Relaxed crystal structures

In2Si (Fm-3m), relaxed in r2SCAN:
{"group": "Fm-3m", "cell": {"a": 6.711}, "sites": [["In", "8c", 0.25, 0.25, 0.25], ["Si", "4a", 0, 0, 0]]}

In2Si (Cmcm), relaxed in r2SCAN:
{"group": "Cmcm", "cell": {"a": 13.26, "b": 6.695, "c": 3.683}, "sites": [["Si", "4c", 0, 0.1031, 0.25], ["In", "8g", 0.1665, 0.3171, 0.25]]}

In2Si (P21/m), relaxed in r2SCAN:
{"group": "P2_1/m", "cell": {"a": 5.429, "b": 3.815, "c": 93.501, "beta": 85.83}, "sites": [["Si", "2e", 0.1257, 0.25, 0], ["Si", "2e", 0.3484, 0.25, 0.0207], ["Si", "2e", 0.5999, 0.75, 0.0207], ["Si", "2e", 0.074, 0.25, 0.0414], ["Si", "2e", 0.8225, 0.75, 0.0414], ["Si", "2e", 0.2966, 0.25, 0.0621], ["Si", "2e", 0.5481, 0.75, 0.0621], ["Si", "2e", 0.0219, 0.25, 0.0828], ["Si", "2e", 0.7711, 0.75, 0.0828], ["Si", "2e", 0.2469, 0.25, 0.1034], ["Si", "2e", 0.4943, 0.75, 0.1034], ["Si", "2e", -0.0305, 0.25, 0.1237], ["Si", "2e", 0.7227, 0.75, 0.1236], ["In", "2e", 0.0945, 0.25, 0.1504], ["In", "2e", 0.533, 0.75, 0.1502], ["In", "2e", 0.684, 0.25, 0.1746], ["In", "2e", 0.1771, 0.75, 0.1775], ["In", "2e", 0.5343, 0.25, 0.2067], ["In", "2e", 1.0257, 0.75, 0.2094], ["In", "2e", 0.8391, 0.25, 0.2367], ["In", "2e", 0.3508, 0.75, 0.2363], ["In", "2e", 0.437, 0.25, 0.2643], ["In", "2e", 0.9407, 0.75, 0.2641], ["In", "2e", 1.0458, 0.25, 0.2917], ["In", "2e", 0.5478, 0.75, 0.2916], ["In", "2e", 0.6523, 0.25, 0.3192], ["In", "2e", 1.153, 0.75, 0.3191], ["In", "2e", 1.2217, 0.25, 0.3469], ["In", "2e", 0.7218, 0.75, 0.3468], ["In", "2e", 0.5381, 0.25, 0.3749], ["In", "2e", 1.0377, 0.75, 0.3749], ["In", "2e", 1.1207, 0.25, 0.4026], ["In", "2e", 0.6204, 0.75, 0.4026], ["In", "2e", 0.4329, 0.25, 0.4307], ["In", "2e", 0.9328, 0.75, 0.4307], ["In", "2e", 1.0184, 0.25, 0.4584], ["In", "2e", 0.5186, 0.75, 0.4584], ["In", "2e", 0.5981, 0.25, 0.486], ["In", "2e", 1.0978, 0.75, 0.486]]}

In2Si (P-3), relaxed in r2SCAN:
{"group": "P-3", "cell": {"a": 6.657, "c": 45.389}, "sites": [["Si", "2c", 0, 0, 0.026], ["Si", "2d", "1/3", "2/3", 0.0263], ["Si", "2d", "2/3", "1/3", 0.0256], ["Si", "6g", 0.3347, 0.0016, 0.0432], ["Si", "6g", 0.334, 0.0005, 0.0953], ["Si", "6g", 0.6671, -0.0014, 0.1129], ["In", "2d", "2/3", "1/3", 0.1689], ["In", "6g", 0.2037, 0.341, 0.1701], ["In", "2c", 0, 0, 0.227], ["In", "6g", 0.5034, 0.0023, 0.2298], ["In", "2d", "1/3", "2/3", 0.2893], ["In", "6g", 0.841, 0.6697, 0.2898], ["In", "2d", "2/3", "1/3", 0.3496], ["In", "6g", 0.1676, 0.3343, 0.3503], ["In", "2c", 0, 0, 0.41], ["In", "6g", 0.5005, 0.001, 0.4098], ["In", "2d", "1/3", "2/3", 0.4698], ["In", "6g", 0.8339, 0.6665, 0.47]]}

In2Si (P-3m1), relaxed in r2SCAN:
{"group": "P-3m1", "cell": {"a": 3.83, "c": 153.402}, "sites": [["Si", "2d", "2/3", "1/3", 0.0026], ["Si", "2d", "2/3", "1/3", 0.018], ["Si", "2c", 0, 0, 0.0231], ["Si", "2c", 0, 0, 0.0385], ["Si", "2d", "1/3", "2/3", 0.0437], ["Si", "2d", "1/3", "2/3", 0.059], ["Si", "2d", "2/3", "1/3", 0.0642], ["Si", "2d", "2/3", "1/3", 0.0796], ["Si", "2c", 0, 0, 0.0847], ["Si", "2c", 0, 0, 0.1001], ["Si", "2d", "1/3", "2/3", 0.1053], ["Si", "2d", "1/3", "2/3", 0.1208], ["Si", "2c", 0, 0, 0.1259], ["In", "2c", 0, 0, 0.1429], ["In", "2d", "2/3", "1/3", 0.1563], ["In", "2d", "1/3", "2/3", 0.1704], ["In", "2c", 0, 0, 0.1844], ["In", "2d", "2/3", "1/3", 0.1984], ["In", "2d", "1/3", "2/3", 0.2126], ["In", "2c", 0, 0, 0.2265], ["In", "2d", "2/3", "1/3", 0.2406], ["In", "2d", "1/3", "2/3", 0.2546], ["In", "2c", 0, 0, 0.2687], ["In", "2d", "2/3", "1/3", 0.2827], ["In", "2d", "1/3", "2/3", 0.2967], ["In", "2c", 0, 0, 0.3108], ["In", "2d", "2/3", "1/3", 0.3248], ["In", "2d", "1/3", "2/3", 0.3388], ["In", "2c", 0, 0, 0.3528], ["In", "2d", "2/3", "1/3", 0.3668], ["In", "2d", "1/3", "2/3", 0.3809], ["In", "2c", 0, 0, 0.3949], ["In", "2d", "2/3", "1/3", 0.4089], ["In", "2d", "1/3", "2/3", 0.4229], ["In", "2c", 0, 0, 0.4369], ["In", "2d", "2/3", "1/3", 0.451], ["In", "2d", "1/3", "2/3", 0.465], ["In", "2c", 0, 0, 0.479], ["In", "2d", "2/3", "1/3", 0.493]]}

In2Si (C2/m), relaxed in r2SCAN:
{"group": "C2/m", "cell": {"a": 95.263, "b": 3.819, "c": 6.598, "beta": 89.68}, "sites": [["In", "4i", 0.0814, 0, 0.2854], ["In", "4i", 0.1053, 0, 0.9494], ["In", "4i", 0.1269, 0, 0.6028], ["In", "4i", 0.15, 0, 0.256], ["In", "4i", 0.1727, 0, 0.9088], ["In", "4i", 0.1955, 0, 0.5617], ["In", "4i", 0.2182, 0, 0.2183], ["In", "4i", 0.2409, 0, 0.8735], ["In", "4i", 0.2633, 0, 0.527], ["In", "4i", 0.2862, 0, 0.1851], ["In", "4i", 0.3085, 0, 0.8399], ["In", "4i", 0.3312, 0, 0.496], ["In", "4i", 0.354, 0, 0.1554], ["In", "4i", 0.3761, 0, 0.8016], ["In", "4i", 0.4002, 0, 0.4764], ["In", "4i", 0.4193, 0, 0.107], ["Si", "4i", 0.0124, 0, 0.9988], ["Si", "4i", 0.0209, 0, 0.6646], ["Si", "4i", 0.0458, 0, 0.6605], ["Si", "4i", 0.0539, 0, 0.3251], ["Si", "4i", 0.4463, 0, 0.1707], ["Si", "4i", 0.4548, 0, 0.8373], ["Si", "4i", 0.4794, 0, 0.835], ["Si", "4i", 0.4876, 0, 0.5006]]}

In2Si (C2/m), no spin, relaxed in r2SCAN:
{"group": "C2/m", "cell": {"a": 142.476, "b": 3.824, "c": 6.595, "beta": 92.21}, "sites": [["Si", "4i", 0.0083, 0, 0.0069], ["Si", "4i", 0.0139, 0, 0.6774], ["Si", "4i", 0.0304, 0, 0.691], ["Si", "4i", 0.0362, 0, 0.3627], ["Si", "4i", 0.0528, 0, 0.3742], ["Si", "4i", 0.0582, 0, 0.0437], ["In", "4i", 0.0766, 0, 0.0215], ["In", "4i", 0.0926, 0, 0.6995], ["In", "4i", 0.1071, 0, 0.3641], ["In", "4i", 0.1226, 0, 0.0306], ["In", "4i", 0.1377, 0, 0.6959], ["In", "4i", 0.153, 0, 0.362], ["In", "4i", 0.1682, 0, 0.0291], ["In", "4i", 0.1834, 0, 0.6958], ["In", "4i", 0.1985, 0, 0.3627], ["In", "4i", 0.2136, 0, 0.0303], ["In", "4i", 0.2288, 0, 0.6986], ["In", "4i", 0.2439, 0, 0.3659], ["In", "4i", 0.259, 0, 0.0343], ["In", "4i", 0.2742, 0, 0.7022], ["In", "4i", 0.2892, 0, 0.3704], ["In", "4i", 0.3044, 0, 0.0387], ["In", "4i", 0.3194, 0, 0.7044], ["In", "4i", 0.3347, 0, 0.3739], ["In", "4i", 0.3497, 0, 0.0411], ["In", "4i", 0.3649, 0, 0.7095], ["In", "4i", 0.3802, 0, 0.3814], ["In", "4i", 0.3949, 0, 0.0409], ["In", "4i", 0.411, 0, 0.7287], ["In", "4i", 0.4238, 0, 0.3708], ["Si", "4i", 0.4419, 0, 0.4521], ["Si", "4i", 0.4476, 0, 0.124], ["Si", "4i", 0.4641, 0, 0.1372], ["Si", "4i", 0.4695, 0, 0.8073], ["Si", "4i", 0.4861, 0, 0.8217], ["Si", "4i", 0.4917, 0, 0.4931]]}
